Relaxed structures: I4/mmm Sr4As2O(110) on P42/mnm TiO2(110)

1 cell of Sr4As2O(110) on 3 of TiO2(110), with [1-10] along [1-11]; the film is strained by +4.3% and −1.1% in the plane and −1.0% along its normal. The learned potential PET-MAD placed the film on the substrate, for up to three pairs of terminations. DFT then relaxed up to 6 Å on each side of the interface, with the rest of the substrate held and the rest of the film rigid, and the same atoms of each slab alone.

The interface (14 As, 79 O, 28 Sr and 36 Ti atoms), relaxed in r2SCAN+rVV10:
157
Lattice="2.9574 6.4877 0 -5.9148 6.4877 0 0 0 57.6" pbc="T T F"
O -5.905 6.484 7.131
O -2.947 6.484 7.131
O 0.01 6.484 7.131
Ti -4.418 6.491 8.193
Ti -1.461 6.491 8.193
Ti 1.497 6.491 8.193
O -1.474 2.026 8.259
O -1.473 4.46 8.265
O 1.485 4.46 8.265
O -4.431 8.514 8.259
O -1.474 8.514 8.259
O -1.473 10.948 8.265
Ti -2.954 3.245 8.586
Ti 0.004 3.245 8.586
Ti -2.954 9.732 8.586
O 0 0.003 9.669
O -2.957 6.491 9.669
O 0 6.491 9.669
O 0 3.242 10.384
O -2.957 9.73 10.384
O 0 9.73 10.384
Ti -5.903 6.487 11.521
Ti -2.946 6.487 11.521
Ti 0.012 6.487 11.521
O -4.437 5.187 11.63
O -1.48 5.187 11.63
O 1.478 5.187 11.63
O -4.437 7.786 11.631
O -1.479 7.786 11.631
O 1.478 7.786 11.631
Ti -1.479 3.243 11.742
Ti 1.478 3.243 11.742
Ti -1.479 9.731 11.742
O -2.957 3.244 12.918
O 0 3.244 12.918
O -2.957 9.732 12.918
O 0 0 13.622
O -2.957 6.488 13.622
O 0 6.488 13.622
O -1.479 1.974 14.892
Ti -2.957 3.244 14.892
Ti 0 3.244 14.892
O -1.479 4.514 14.892
O 1.479 4.514 14.892
Ti -4.436 6.488 14.892
Ti -1.479 6.488 14.892
Ti 1.479 6.488 14.892
O -4.436 8.462 14.892
O -1.479 8.462 14.892
Ti -2.957 9.732 14.892
O -1.479 11.001 14.892
O 0 0 16.162
O -2.957 6.488 16.162
O 0 6.488 16.162
O -2.957 3.244 16.866
O 0 3.244 16.866
O -2.957 9.732 16.866
Ti 0 0 18.136
Ti -1.479 3.244 18.136
Ti 1.479 3.244 18.136
O -4.436 5.218 18.136
O -1.479 5.218 18.136
O 1.479 5.218 18.136
Ti -2.957 6.488 18.136
Ti 0 6.488 18.136
O -4.436 7.758 18.136
O -1.479 7.758 18.136
O 1.479 7.758 18.136
Ti -1.479 9.732 18.136
O -2.957 3.244 19.405
O 0 3.244 19.405
O -2.957 9.732 19.405
O 0 0 20.11
O -2.957 6.488 20.11
O 0 6.488 20.11
Ti -4.442 6.491 21.318
Ti -1.483 6.484 21.289
Ti 1.487 6.494 21.306
O -1.474 1.958 21.391
Ti 0.006 3.25 21.384
O -1.482 4.531 21.398
O 1.477 4.529 21.404
O -4.441 8.446 21.408
O -1.473 8.447 21.395
Ti -0.008 9.725 21.41
O -1.47 11.017 21.411
Ti -2.953 9.732 21.497
O -2.954 6.498 22.678
O 0.001 6.499 22.662
O 2.951 6.483 22.693
O -0.019 3.255 23.367
O -2.937 9.721 23.397
O 0.011 9.707 23.394
Ti -0.005 6.485 24.442
Ti -2.968 6.523 24.468
Ti -2.951 12.917 24.497
Ti -1.502 3.327 24.625
Ti 1.425 3.236 24.76
O -4.424 5.248 24.814
O 1.451 5.241 24.787
O -1.477 5.263 24.796
O -4.445 7.7 24.797
O -1.469 7.715 24.822
O 1.458 7.697 24.878
Ti -1.506 9.718 24.875
O 0.005 3.156 25.914
O -2.936 3.309 25.95
O -3.007 9.712 25.956
Sr 1.319 8.209 27.366
Sr -4.116 9.397 28.216
Sr -3.119 4.701 28.634
O -0.874 3.536 28.816
As -3.028 12.504 28.881
As -1.355 7.888 29.01
Sr 0.043 5.33 30.221
Sr -1.326 2.055 30.605
Sr -1.873 7.895 32.108
Sr -2.685 12.09 32.118
As -2.693 4.536 32.204
O 0.808 6.796 32.163
As -4.637 9.282 32.26
Sr -1.484 1.977 33.846
Sr -0.003 5.221 33.845
O -0.744 3.6 35.54
Sr -3.301 4.728 35.538
As -1.26 7.757 35.54
Sr -4.104 8.957 35.539
As -3.186 12.416 35.537
Sr -1.482 1.977 37.234
Sr -0.005 5.22 37.235
As -2.738 4.513 38.928
O 0.734 6.844 38.928
Sr -1.822 7.971 38.927
As -4.665 9.172 38.925
Sr -2.625 12.2 38.928
Sr -1.484 1.977 40.623
Sr -0.003 5.221 40.622
O -0.744 3.6 42.317
Sr -3.301 4.728 42.315
As -1.26 7.757 42.317
Sr -4.104 8.957 42.316
As -3.186 12.416 42.314
Sr -1.482 1.977 44.011
Sr -0.005 5.22 44.012
As -2.707 4.585 45.647
Sr -1.824 7.879 45.642
Sr -2.696 12.132 45.644
O 0.73 6.825 45.7
As -4.618 9.274 45.653
Sr -1.425 2.091 47.199
Sr 0.057 5.374 47.703
Sr -3.257 4.698 48.809
Sr -4.151 8.993 48.82
As -1.254 7.982 48.879
As -3.016 12.592 48.88
O -0.825 3.426 49.117
Sr 1.333 8.152 50.486

The strained slab of I4/mmm Sr4As2O(110) alone (14 As, 7 O and 28 Sr atoms), relaxed in r2SCAN+rVV10:
49
Lattice="2.9574 6.4877 0 -5.9148 6.4877 0 0 0 38.4" pbc="T T F"
Sr 1.329 8.172 7.632
O -0.841 3.447 8.99
As -1.243 8.012 9.233
As -3.01 12.639 9.234
Sr -3.278 4.696 9.33
Sr -4.151 8.962 9.328
Sr 0.054 5.386 10.413
Sr -1.429 2.11 10.918
O 0.725 6.849 12.421
As -2.7 4.608 12.474
Sr -1.82 7.895 12.484
As -4.622 9.299 12.467
Sr -2.697 12.148 12.48
Sr -1.481 2.002 14.119
Sr 0 5.246 14.118
O -0.741 3.625 15.813
Sr -3.297 4.753 15.811
As -1.256 7.782 15.812
Sr -4.101 8.982 15.812
As -3.183 12.441 15.809
Sr -1.479 2.002 17.506
Sr -0.002 5.246 17.507
As -2.735 4.539 19.201
O 0.737 6.869 19.201
Sr -1.819 7.997 19.199
As -4.662 9.198 19.198
Sr -2.622 12.225 19.201
Sr -1.481 2.002 20.896
Sr 0 5.246 20.895
O -0.741 3.625 22.59
Sr -3.297 4.753 22.588
As -1.256 7.782 22.589
Sr -4.101 8.982 22.589
As -3.183 12.441 22.586
Sr -1.479 2.002 24.283
Sr -0.002 5.246 24.284
As -2.703 4.61 25.92
Sr -1.821 7.904 25.914
As -4.615 9.299 25.925
Sr -2.693 12.158 25.916
O 0.734 6.85 25.973
Sr -1.422 2.116 27.472
Sr 0.06 5.399 27.976
Sr -3.254 4.723 29.082
Sr -4.148 9.018 29.092
As -1.251 8.007 29.152
As -3.013 12.617 29.153
O -0.822 3.451 29.39
Sr 1.336 8.177 30.759
